Relaxed surfaces of Al3Te2CuSb2 (P-4m2)

Miller indices refer to the conventional cell with roughly a = 4.3 Å, c = 24.4 Å. A slab's termination, or an adsorbate's site, needn't be the most stable one. Unless it was free, the lattice is the bulk crystal's, which may come from another functional.

A (001) slab (12 Al, 4 Cu, 8 Sb and 8 Te atoms), relaxed in r2SCAN with the first 22 atoms held:
32
Lattice="6.1027 0 0 0 6.1027 0 0 0 38.7033" pbc="T T F"
Te 1.526 1.526 11.68
Te 4.577 4.577 11.68
Cu 3.051 0 13.099
Cu 0 3.051 13.099
Te 4.577 1.526 14.524
Te 1.526 4.577 14.524
Al 0 0 16.098
Al 3.051 3.051 16.098
Sb 1.526 1.526 17.647
Sb 4.577 4.577 17.647
Al 3.051 0 19.208
Al 0 3.051 19.208
Sb 4.577 1.526 20.77
Sb 1.526 4.577 20.77
Al 0 0 22.331
Al 3.051 3.051 22.331
Sb 1.526 1.526 23.892
Sb 4.577 4.577 23.892
Al 3.051 0 25.454
Al 0 3.051 25.454
Sb 4.577 1.526 27.015
Sb 1.526 4.577 27.015
Cu 3.051 0 8.445
Te 4.75 1.698 8.515
Te 1.353 4.404 8.515
Al 0 0 10.098
Al 3.051 3.051 10.098
Al 0 0 28.581
Al 3.051 3.051 28.581
Te 1.698 1.353 30.18
Cu 0 3.051 30.228
Te 4.405 4.749 30.18

A (118) slab (30 Al, 10 Cu, 20 Sb and 20 Te atoms), relaxed in r2SCAN:
80
Lattice="6.1027 0 0 0 34.5309 0 0 0 23.1605" pbc="T T F"
Sb 4.381 6.451 6.938
Sb 4.426 10.811 6.918
Sb 4.455 15.185 6.89
Sb 4.517 19.563 6.977
Te 4.703 23.82 7.054
Te 4.643 32.362 7.09
Te 4.491 2.054 7.214
Te 4.565 28.065 7.298
Al 5.673 8.63 7.713
Al 5.696 13.005 7.687
Al 5.727 17.356 7.721
Al 5.631 4.322 7.817
Al 5.803 21.687 7.884
Cu 5.756 25.917 7.942
Cu 5.722 34.466 7.928
Al 5.698 30.281 8.067
Al 3.13 6.432 9.327
Al 3.143 10.804 9.279
Al 3.185 15.183 9.257
Al 3.217 19.51 9.304
Cu 3.403 23.775 9.271
Cu 3.377 32.276 9.328
Sb 1.586 4.243 9.44
Sb 1.592 8.621 9.398
Sb 1.622 13 9.367
Sb 1.642 17.351 9.409
Te 1.694 25.789 9.411
Te 1.661 34.323 9.394
Al 3.08 2.019 9.458
Te 1.756 21.736 9.497
Al 3.14 27.983 9.504
Te 1.72 30.253 9.568
Al 0.049 12.994 11.534
Sb 4.638 15.196 11.531
Cu 0.14 21.619 11.536
Te 4.727 23.732 11.508
Sb 4.638 2.078 11.629
Al 0.049 4.281 11.627
Sb 4.587 6.456 11.601
Al 0.041 8.637 11.58
Sb 4.587 10.818 11.56
Al 0.117 17.368 11.596
Te 4.685 19.54 11.578
Al 0.171 25.903 11.58
Cu 0.14 30.186 11.625
Te 4.685 32.265 11.582
Al 0.117 34.437 11.564
Te 4.727 28.073 11.653
Te 1.72 21.552 13.593
Sb 1.586 13.032 13.721
Al 3.08 15.255 13.702
Al 3.14 23.822 13.657
Te 1.694 26.017 13.75
Te 1.756 30.069 13.663
Sb 1.622 4.275 13.793
Sb 1.592 8.653 13.763
Al 3.13 10.842 13.834
Te 1.661 17.483 13.767
Cu 3.377 19.529 13.832
Sb 1.642 34.454 13.752
Al 3.185 2.091 13.904
Al 3.143 6.47 13.882
Cu 3.403 28.03 13.889
Al 3.217 32.295 13.856
Al 5.698 21.525 15.094
Cu 5.722 17.339 15.232
Cu 5.756 25.888 15.218
Al 5.631 12.952 15.343
Al 5.803 30.118 15.276
Al 5.673 8.644 15.447
Al 5.727 34.449 15.44
Al 5.696 4.27 15.474
Te 4.491 15.22 15.947
Te 4.565 23.741 15.862
Te 4.643 19.443 16.07
Te 4.703 27.985 16.106
Sb 4.426 6.464 16.243
Sb 4.381 10.823 16.222
Sb 4.517 32.243 16.184
Sb 4.455 2.089 16.271

A (001) slab (6 Al, 2 Cu, 4 Sb and 4 Te atoms), relaxed in r2SCAN with the first 10 atoms held:
16
Lattice="4.3153 0 0 0 4.3153 0 0 0 37.2846" pbc="T T F"
Cu 2.158 2.158 11.68
Te 2.158 0 13.105
Al 0 0 14.68
Sb 0 2.158 16.228
Al 2.158 2.158 17.79
Sb 2.158 0 19.351
Al 0 0 20.912
Sb 0 2.158 22.474
Al 2.158 2.158 24.035
Sb 2.158 0 25.597
Te 2.158 0 7.151
Al 0 0 8.664
Te 0 2.158 10.29
Al 0 0 27.139
Te 0 2.158 28.767
Cu 2.158 2.158 29.758

A (100) slab (18 Al, 6 Cu, 12 Sb and 12 Te atoms), relaxed in r2SCAN with the first 16 atoms held:
48
Lattice="4.3153 0 0 0 24.4233 0 0 0 25.0682" pbc="T T F"
Cu 2.158 2.979 11.455
Te 0 4.404 11.455
Al 2.158 9.089 11.455
Sb 0 10.65 11.455
Al 2.158 15.334 11.455
Sb 0 16.896 11.455
Cu 2.158 21.444 11.455
Te 0 22.863 11.455
Al 0 0 13.613
Te 2.158 1.561 13.613
Al 0 5.979 13.613
Sb 2.158 7.527 13.613
Al 0 12.212 13.613
Sb 2.158 13.773 13.613
Al 0 18.444 13.613
Te 2.158 20.019 13.613
Sb 0 17.057 6.84
Sb 0 10.837 6.859
Te 0 23.011 7.049
Te 0 4.582 7.063
Al 2.158 15.778 7.639
Al 2.158 9.547 7.659
Cu 2.158 3.491 7.798
Cu 2.158 21.924 7.769
Al 0 5.936 9.239
Al 0 12.148 9.198
Al 0 18.356 9.18
Al 0 24.358 9.225
Sb 2.158 7.506 9.322
Sb 2.158 13.729 9.306
Te 2.158 19.941 9.347
Te 2.158 1.508 9.373
Te 0 4.313 15.732
Sb 0 10.61 15.779
Sb 0 16.896 15.779
Cu 2.158 21.357 15.849
Te 0 22.924 15.779
Cu 2.158 2.651 15.95
Al 2.158 9.021 15.862
Al 2.158 15.272 15.881
Al 0 0.941 16.873
Al 0 19.096 17.199
Al 0 6.437 17.268
Al 0 12.675 17.411
Sb 2.158 7.637 18.171
Sb 2.158 13.965 18.22
Te 2.158 20.199 18.211
Te 2.158 1.559 18.3

A (101) slab (18 Al, 6 Cu, 12 Sb and 12 Te atoms), relaxed in r2SCAN with the first 18 atoms held:
48
Lattice="4.3153 0 0 0 24.8016 0 0 0 26.8031" pbc="T T F"
Sb 0 16.263 11.164
Al 0 5.137 11.389
Sb 2.158 6.662 11.659
Cu 2.158 20.741 11.955
Te 0 22.138 12.202
Al 0 11.275 12.474
Sb 2.158 12.812 12.746
Cu 2.158 1.808 12.992
Te 0 3.211 13.24
Al 0 17.412 13.558
Te 2.158 18.963 13.832
Al 2.158 7.824 14.055
Sb 0 9.362 14.327
Al 0 23.3 14.599
Te 2.158 0.035 14.87
Al 2.158 13.974 15.142
Sb 0 15.512 15.414
Al 0 4.386 15.639
Sb 2.158 7.664 7.179
Al 0 6.321 7.81
Te 0 23.271 7.798
Sb 2.158 13.812 8.247
Cu 2.158 22.18 8.305
Al 0 12.399 8.799
Te 0 3.965 8.96
Cu 2.158 2.783 9.374
Te 2.158 19.889 9.367
Al 2.158 8.55 9.729
Al 0 18.574 10.016
Sb 0 10.089 10.062
Al 0 23.986 10.26
Te 2.158 0.696 10.711
Al 2.158 14.683 10.785
Sb 2.158 5.908 15.917
Cu 2.158 20.169 16.299
Te 0 21.648 16.577
Al 0 10.473 16.811
Sb 2.158 12.036 16.991
Cu 2.158 0.955 17.32
Te 0 2.508 17.494
Al 0 16.753 17.843
Al 2.158 7.648 17.899
Al 0 24.05 17.932
Te 2.158 18.309 18.094
Sb 0 8.773 18.893
Al 2.158 13.856 18.926
Te 2.158 24.202 19.444
Sb 0 14.989 19.887
